Relaxed structures: Ra2SrPtO6

In Ra2SrPtO6, one Ra atom in 8 was replaced by Y, Cs or Lu. All runs used one cell of 40 atoms, in which the atoms and the lattice relaxed.

Ra2SrPtO6 (Fm-3m), relaxed in PBEsol (our DFT code):
{"group": "Fm-3m", "cell": {"a": 8.585}, "sites": [["O", "24e", 0, 0, 0.2738], ["Pt", "4b", 0, 0, 0.5], ["Ra", "8c", 0.25, 0.25, 0.25], ["Sr", "4a", 0, 0, 0]]}

Ra2SrPtO6 (Fm-3m), relaxed in BEEF-vdW (VASP):
{"group": "Fm-3m", "cell": {"a": 8.769}, "sites": [["O", "24e", 0, 0, 0.2742], ["Pt", "4b", 0, 0, 0.5], ["Ra", "8c", 0.25, 0.25, 0.25], ["Sr", "4a", 0, 0, 0]]}

Ra2SrPtO6 (Fm-3m), relaxed in r2SCAN+SOC (our DFT code):
{"group": "Fm-3m", "cell": {"a": 8.658}, "sites": [["O", "24e", 0, 0, 0.2751], ["Pt", "4b", 0, 0, 0.5], ["Ra", "8c", 0.25, 0.25, 0.25], ["Sr", "4a", 0, 0, 0]]}

Ra2SrPtO6 (Fm-3m), relaxed in HSE06 (our DFT code):
{"group": "Fm-3m", "cell": {"a": 8.625}, "sites": [["O", "24e", 0, 0, 0.2758], ["Pt", "4b", 0, 0, 0.5], ["Ra", "8c", 0.25, 0.25, 0.25], ["Sr", "4a", 0, 0, 0]]}

Y substituting for Ra in Ra2SrPtO6 (Fm-3m), 1 in 8, relaxed in r2SCAN (our DFT code):
{"group": "P-43m", "cell": {"a": 8.589}, "sites": [["O", "12i", 0.0301, 0.2559, 0.2559], ["O", "12i", 0.266, 0.266, 0.4836], ["Pt", "4e", 0.2586, 0.2586, 0.2586], ["Ra", "1a", 0, 0, 0], ["Ra", "3c", 0, 0.5, 0.5], ["Ra", "3d", 0, 0, 0.5], ["Sr", "4e", 0.246, 0.246, 0.754], ["Y", "1b", 0.5, 0.5, 0.5]]}

Y substituting for Ra in Ra2SrPtO6 (Fm-3m), 1 in 8, relaxed in PBEsol (our DFT code):
{"group": "P-43m", "cell": {"a": 8.526}, "sites": [["O", "12i", 0.0291, 0.2558, 0.2558], ["O", "12i", 0.266, 0.266, 0.4844], ["Pt", "4e", 0.2585, 0.2585, 0.2585], ["Ra", "1a", 0, 0, 0], ["Ra", "3c", 0, 0.5, 0.5], ["Ra", "3d", 0, 0, 0.5], ["Sr", "4e", 0.2459, 0.2459, 0.7541], ["Y", "1b", 0.5, 0.5, 0.5]]}

Y substituting for Ra in Ra2SrPtO6 (Fm-3m), 1 in 8, relaxed in BEEF-vdW (VASP):
{"group": "P-43m", "cell": {"a": 8.706}, "sites": [["O", "12i", 0.0289, 0.2558, 0.2558], ["O", "12i", 0.2658, 0.2658, 0.4836], ["Pt", "4e", 0.2581, 0.2581, 0.2581], ["Ra", "1a", 0, 0, 0], ["Ra", "3c", 0, 0.5, 0.5], ["Ra", "3d", 0, 0, 0.5], ["Sr", "4e", 0.2465, 0.2465, 0.7535], ["Y", "1b", 0.5, 0.5, 0.5]]}

Y substituting for Ra in Ra2SrPtO6 (Fm-3m), 1 in 8, relaxed in r2SCAN+SOC (our DFT code):
{"group": "P-43m", "cell": {"a": 8.595}, "sites": [["O", "12i", 0.0299, 0.2555, 0.2555], ["O", "12i", 0.2655, 0.2655, 0.4827], ["Pt", "4e", 0.2578, 0.2578, 0.2578], ["Ra", "1a", 0, 0, 0], ["Ra", "3c", 0, 0.5, 0.5], ["Ra", "3d", 0, 0, 0.5], ["Sr", "4e", 0.2466, 0.2466, 0.7534], ["Y", "1b", 0.5, 0.5, 0.5]]}

Y substituting for Ra in Ra2SrPtO6 (Fm-3m), 1 in 8, relaxed in HSE06 (our DFT code):
{"group": "P-43m", "cell": {"a": 8.56}, "sites": [["O", "12i", 0.0312, 0.2569, 0.2569], ["O", "12i", 0.2662, 0.2662, 0.483], ["Pt", "4e", 0.2591, 0.2591, 0.2591], ["Ra", "1a", 0, 0, 0], ["Ra", "3c", 0, 0.5, 0.5], ["Ra", "3d", 0, 0, 0.5], ["Sr", "4e", 0.2458, 0.2458, 0.7542], ["Y", "1b", 0.5, 0.5, 0.5]]}

Cs substituting for Ra in Ra2SrPtO6 (Fm-3m), 1 in 8, relaxed in r2SCAN (our DFT code):
{"group": "P-43m", "cell": {"a": 8.665}, "sites": [["Cs", "1b", 0.5, 0.5, 0.5], ["O", "12i", 0.0215, 0.2469, 0.2469], ["O", "12i", 0.2419, 0.2419, 0.4701], ["Pt", "4e", 0.2457, 0.2457, 0.2457], ["Ra", "1a", 0, 0, 0], ["Ra", "3c", 0, 0.5, 0.5], ["Ra", "3d", 0, 0, 0.5], ["Sr", "4e", 0.2545, 0.2545, 0.7455]]}

Cs substituting for Ra in Ra2SrPtO6 (Fm-3m), 1 in 8, relaxed in PBEsol (our DFT code):
{"group": "P-43m", "cell": {"a": 8.594}, "sites": [["Cs", "1b", 0.5, 0.5, 0.5], ["O", "12i", 0.0201, 0.2468, 0.2468], ["O", "12i", 0.2418, 0.2418, 0.4709], ["Pt", "4e", 0.2455, 0.2455, 0.2455], ["Ra", "1a", 0, 0, 0], ["Ra", "3c", 0, 0.5, 0.5], ["Ra", "3d", 0, 0, 0.5], ["Sr", "4e", 0.2546, 0.2546, 0.7454]]}

Cs substituting for Ra in Ra2SrPtO6 (Fm-3m), 1 in 8, relaxed in BEEF-vdW (VASP):
{"group": "P-43m", "cell": {"a": 8.783}, "sites": [["Cs", "1b", 0.5, 0.5, 0.5], ["O", "12i", 0.0206, 0.2467, 0.2467], ["O", "12i", 0.2417, 0.2417, 0.4705], ["Pt", "4e", 0.2455, 0.2455, 0.2455], ["Ra", "1a", 0, 0, 0], ["Ra", "3c", 0, 0.5, 0.5], ["Ra", "3d", 0, 0, 0.5], ["Sr", "4e", 0.2544, 0.2544, 0.7456]]}

Cs substituting for Ra in Ra2SrPtO6 (Fm-3m), 1 in 8, relaxed in r2SCAN+SOC (our DFT code):
{"group": "P-43m", "cell": {"a": 8.667}, "sites": [["Cs", "1b", 0.5, 0.5, 0.5], ["O", "12i", 0.0218, 0.2469, 0.2469], ["O", "12i", 0.2421, 0.2421, 0.4697], ["Pt", "4e", 0.2458, 0.2458, 0.2458], ["Ra", "1a", 0, 0, 0], ["Ra", "3c", 0, 0.5, 0.5], ["Ra", "3d", 0, 0, 0.5], ["Sr", "4e", 0.2544, 0.2544, 0.7456]]}

Cs substituting for Ra in Ra2SrPtO6 (Fm-3m), 1 in 8, relaxed in HSE06 (our DFT code) (doubtful: the cells may be in different spin or electronic states, so their differences needn't come from the stated change):
{"group": "P-43m", "cell": {"a": 8.645}, "sites": [["Cs", "1b", 0.5, 0.5, 0.5], ["O", "12i", 0.023, 0.245, 0.245], ["O", "12i", 0.2439, 0.2439, 0.4688], ["Pt", "4e", 0.2461, 0.2461, 0.2461], ["Ra", "1a", 0, 0, 0], ["Ra", "3c", 0, 0.5, 0.5], ["Ra", "3d", 0, 0, 0.5], ["Sr", "4e", 0.2537, 0.2537, 0.7463]]}

Lu substituting for Ra in Ra2SrPtO6 (Fm-3m), 1 in 8, relaxed in r2SCAN (our DFT code):
{"group": "P-43m", "cell": {"a": 8.583}, "sites": [["Lu", "1b", 0.5, 0.5, 0.5], ["O", "12i", 0.0303, 0.2563, 0.2563], ["O", "12i", 0.2671, 0.2671, 0.484], ["Pt", "4e", 0.2592, 0.2592, 0.2592], ["Ra", "1a", 0, 0, 0], ["Ra", "3c", 0, 0.5, 0.5], ["Ra", "3d", 0, 0, 0.5], ["Sr", "4e", 0.246, 0.246, 0.754]]}

Lu substituting for Ra in Ra2SrPtO6 (Fm-3m), 1 in 8, relaxed in PBEsol (our DFT code):
{"group": "P-43m", "cell": {"a": 8.522}, "sites": [["Lu", "1b", 0.5, 0.5, 0.5], ["O", "12i", 0.0292, 0.256, 0.256], ["O", "12i", 0.2668, 0.2668, 0.4846], ["Pt", "4e", 0.2589, 0.2589, 0.2589], ["Ra", "1a", 0, 0, 0], ["Ra", "3c", 0, 0.5, 0.5], ["Ra", "3d", 0, 0, 0.5], ["Sr", "4e", 0.2459, 0.2459, 0.7541]]}

Lu substituting for Ra in Ra2SrPtO6 (Fm-3m), 1 in 8, relaxed in BEEF-vdW (VASP):
{"group": "P-43m", "cell": {"a": 8.702}, "sites": [["Lu", "1b", 0.5, 0.5, 0.5], ["O", "12i", 0.029, 0.2559, 0.2559], ["O", "12i", 0.2664, 0.2664, 0.4838], ["Pt", "4e", 0.2584, 0.2584, 0.2584], ["Ra", "1a", 0, 0, 0], ["Ra", "3c", 0, 0.5, 0.5], ["Ra", "3d", 0, 0, 0.5], ["Sr", "4e", 0.2465, 0.2465, 0.7535]]}

Lu substituting for Ra in Ra2SrPtO6 (Fm-3m), 1 in 8, relaxed in r2SCAN+SOC (our DFT code):
{"group": "P-43m", "cell": {"a": 8.589}, "sites": [["Lu", "1b", 0.5, 0.5, 0.5], ["O", "12i", 0.0301, 0.2559, 0.2559], ["O", "12i", 0.2665, 0.2665, 0.4831], ["Pt", "4e", 0.2584, 0.2584, 0.2584], ["Ra", "1a", 0, 0, 0], ["Ra", "3c", 0, 0.5, 0.5], ["Ra", "3d", 0, 0, 0.5], ["Sr", "4e", 0.2465, 0.2465, 0.7535]]}
